Relaxed point defects in Ti10Sn3Ga4 (Pmma)

Each is one defect in a periodic cell, named by the atoms that it adds and removes. Nearby atoms may have rearranged, and its site needn't be the most stable one. Unless it was free, the lattice is the bulk crystal's, which may come from another functional.

One interstitial N atom (Ga32NSn24Ti80, net moment 0.1 μB), relaxed in r2SCAN with the lattice free:
137
Lattice="-10.9196 -0.0007 0.0066 -0.0009 -13.6032 0.0085 27.2893 -0.0081 15.9178" pbc="T T T"
Ti -5.453 -8.891 0.039
Ti 0.011 -8.9 0.016
Ti -10.91 -4.725 0.009
Ti -5.453 -4.734 0.029
Ga -10.911 -0.011 0.009
Ga -5.445 -0.011 0.003
Ga -2.719 -0.011 0.002
Ga -4.045 -6.809 0.941
Ga 1.405 -6.808 0.965
Ti -6.822 -11.679 1.082
Ti -1.364 -11.669 1.083
Ti -1.362 -1.955 1.076
Ti -6.82 -1.944 1.075
Sn -4.094 -10.806 1.595
Sn 1.372 -10.811 1.587
Sn -4.091 -2.821 1.584
Sn 1.372 -2.815 1.576
Ti -1.341 -6.816 1.925
Ti -6.7 -6.815 2.132
Ti -4.082 -0.011 2.116
Ti 1.381 -0.011 2.111
Ga -1.373 -9.357 2.437
Ga 4.059 -9.391 2.411
Ga -1.37 -4.273 2.43
Ga 4.058 -4.237 2.403
Ti 1.366 -8.318 3.122
Ti 1.363 -5.3 3.118
Sn -1.35 -0.011 3.079
Sn 4.109 -0.01 3.079
Ti -4.188 -8.281 3.152
Ti -4.175 -5.34 3.151
Ti -2.723 -11.222 3.988
Ti 0.001 -11.195 3.994
Ti 2.725 -11.22 4.001
Ti 5.461 -11.188 3.993
N 5.462 -6.813 3.985
Ti -2.721 -2.408 3.975
Ti 0.003 -2.432 3.982
Ti 2.727 -2.405 3.989
Ti 5.462 -2.439 3.977
Ti 4.179 -8.287 4.826
Ti 4.193 -5.347 4.824
Ti -1.359 -8.328 4.859
Ti -1.362 -5.31 4.855
Sn 1.355 -0.013 4.889
Sn 6.816 -0.014 4.882
Ga 1.374 -9.354 5.546
Ga 1.377 -4.27 5.539
Ga 6.866 -9.39 5.566
Ga 6.865 -4.235 5.559
Ti 6.704 -6.813 5.844
Ti 4.087 -0.013 5.851
Ti 9.544 -0.012 5.85
Ti 1.345 -6.812 6.052
Sn 4.095 -10.807 6.392
Sn 9.551 -10.812 6.394
Sn 4.098 -2.822 6.381
Sn 9.552 -2.815 6.383
Ti 1.366 -11.672 6.901
Ti 6.825 -11.683 6.901
Ti 1.368 -1.958 6.894
Ti 6.826 -1.948 6.895
Ga 4.049 -6.819 7.035
Ga 9.519 -6.818 7.005
Ti 5.457 -8.894 7.948
Ti 5.457 -4.737 7.937
Ti 8.191 -8.912 7.989
Ti 10.914 -8.903 7.967
Ti 13.638 -8.922 7.978
Ti 8.194 -4.716 7.979
Ti 10.913 -4.727 7.954
Ti 13.64 -4.707 7.965
Ga 5.45 -0.013 7.965
Ga 8.189 -0.013 7.969
Ga 10.916 -0.013 7.958
Ga 13.643 -0.012 7.959
Ga 6.82 -6.811 8.902
Ga 12.281 -6.81 8.923
Ti 9.547 -11.671 9.043
Ti 15.004 -11.673 9.036
Ti 9.547 -1.959 9.034
Ti 15.003 -1.956 9.027
Sn 6.812 -10.815 9.544
Sn 12.274 -10.819 9.546
Sn 6.811 -2.816 9.535
Sn 12.274 -2.812 9.535
Ti 9.547 -6.819 9.891
Ti 15.008 -6.818 9.887
Ti 6.818 -0.013 10.076
Ti 12.278 -0.014 10.073
Ga 9.555 -9.36 10.404
Ga 15.02 -9.363 10.389
Ga 9.557 -4.277 10.395
Ga 15.021 -4.274 10.381
Sn 9.548 -0.015 11.04
Sn 15.008 -0.014 11.037
Ti 12.282 -8.332 11.08
Ti 17.741 -8.33 11.064
Ti 12.284 -5.291 11.076
Ti 17.744 -5.294 11.056
Ti 19.106 -11.205 11.95
Ti 10.916 -2.426 11.944
Ti 13.647 -2.434 11.941
Ti 16.377 -2.423 11.94
Ti 19.107 -2.43 11.938
Ti 10.916 -11.213 11.954
Ti 13.646 -11.202 11.953
Ti 16.377 -11.21 11.95
Ti 15.009 -8.344 12.819
Ti 20.469 -8.341 12.831
Ti 15.012 -5.304 12.814
Ti 20.472 -5.305 12.824
Sn 12.286 -0.018 12.849
Sn 17.746 -0.017 12.845
Ga 12.272 -9.362 13.513
Ga 17.737 -9.358 13.499
Ga 12.274 -4.273 13.506
Ga 17.738 -4.275 13.49
Ti 15.016 -0.019 13.812
Ti 20.476 -0.019 13.81
Ti 17.746 -6.817 14.003
Ti 23.205 -6.817 14.001
Sn 15.019 -2.816 14.348
Sn 15.019 -10.823 14.359
Sn 20.482 -10.819 14.359
Sn 20.482 -2.82 14.35
Ti 17.746 -11.676 14.86
Ti 23.21 -11.679 14.86
Ti 17.746 -1.964 14.851
Ti 23.209 -1.962 14.852
Ga 15.012 -6.826 14.971
Ga 20.473 -6.825 14.992
Ti 19.1 -8.919 15.915
Ti 24.573 -8.928 15.923
Ti 19.102 -4.724 15.905
Ti 24.575 -4.712 15.909
Ga 19.105 -0.019 15.917
